Relaxed structures from a DFT study of the aqueous cleavage of the Si-O bond of Si(OSiH3)2(SiH3)-OSiH3 (a cluster model of silicon's native oxide) by HF; 3 further explicit waters

They can include metastable forms and fragments. Learned potentials proposed many of the starting structures.

The reactants' complex (1 F, 19 H, 6 O and 5 Si atoms, singlet), relaxed in B3LYP-D4 in a continuum of water:
31
pbc="F F F"
Si -1.179 -2.811 1.547
O -0.705 -1.425 0.76
Si -1.29 -0.134 -0.077
Si -3.599 -0.25 -0.404
O -0.494 -0.099 -1.515
Si 0.122 -1.127 -2.669
O -0.888 1.225 0.712
Si -0.091 1.974 1.949
F 3.805 2.628 1.552
O 3.004 1.243 -0.269
O 1.012 2.357 -1.777
O 2.192 -1.194 0.644
H -0.94 -2.637 2.997
H -2.619 -3.04 1.287
H -0.371 -3.933 1.023
H -4.044 0.962 -1.138
H -3.934 -1.456 -1.203
H -4.298 -0.318 0.904
H -0.778 -1.115 -3.844
H 0.213 -2.495 -2.11
H 1.462 -0.629 -3.045
H 0.548 3.196 1.414
H -1.075 2.338 2.995
H 0.93 1.064 2.516
H 3.447 2.051 0.8
H 2.655 0.37 0.043
H 2.279 1.669 -0.794
H 0.342 1.65 -1.703
H 0.607 3.129 -1.352
H 1.226 -1.298 0.73
H 2.46 -1.893 0.028

The products' complex (1 F, 19 H, 6 O and 5 Si atoms, singlet), relaxed in B3LYP-D4 in a continuum of water:
31
pbc="F F F"
Si 3.049 -1.134 -0.328
O 2.366 0.171 0.412
Si 1.413 1.476 0.488
Si 0.308 1.717 2.532
O 0.422 1.556 -0.789
Si -0.211 2.206 -2.163
O -0.521 -0.988 0.949
Si -0.258 -2.132 2.117
F 2.422 2.747 0.33
O -0.123 -1.557 -1.598
O -2.844 0.331 0.285
O -2.648 -0.755 -2.23
H 3.06 -0.941 -1.796
H 2.291 -2.356 0.02
H 4.438 -1.257 0.172
H -1.151 1.848 2.307
H 0.796 2.943 3.216
H 0.576 0.553 3.411
H -1.655 2.453 -1.952
H -0.019 1.255 -3.28
H 0.477 3.484 -2.468
H -0.534 -3.488 1.578
H 1.139 -2.09 2.612
H -1.18 -1.832 3.237
H -0.036 -2.508 -1.76
H -0.316 -1.23 -0.004
H -1.018 -1.31 -1.947
H -2.674 1.285 0.321
H -2.019 -0.085 0.628
H -2.797 -0.277 -1.376
H -2.755 -0.086 -2.923

An intermediate (1 F, 19 H, 6 O and 5 Si atoms, singlet), relaxed in B3LYP-D4 in a continuum of water:
31
pbc="F F F"
Si 0.227 2.246 1.926
O 0.081 0.947 0.908
Si 0.989 0.496 -0.436
Si 0.742 1.595 -2.492
O 1.976 -0.837 -0.246
Si 3.532 -1.11 0.213
O -0.359 -0.631 -0.953
Si -0.191 -2.24 -1.311
F 2.284 1.573 0.054
O -2.673 0.252 -0.959
O -3.624 -0.615 1.193
O -1.233 -1.068 2.308
H 1.399 2.114 2.824
H -1.006 2.262 2.749
H 0.318 3.512 1.161
H 0.999 0.64 -3.608
H 1.628 2.772 -2.707
H -0.664 2.066 -2.657
H 3.772 -0.658 1.605
H 4.491 -0.434 -0.695
H 3.75 -2.575 0.138
H 0.121 -3.061 -0.116
H -1.511 -2.675 -1.836
H 0.83 -2.472 -2.36
H -1.661 -0.105 -0.962
H -3.116 -0.058 -0.055
H -2.648 1.225 -0.965
H -2.786 -0.832 1.692
H -4.083 0.055 1.723
H -0.865 -1.944 2.113
H -0.72 -0.441 1.751
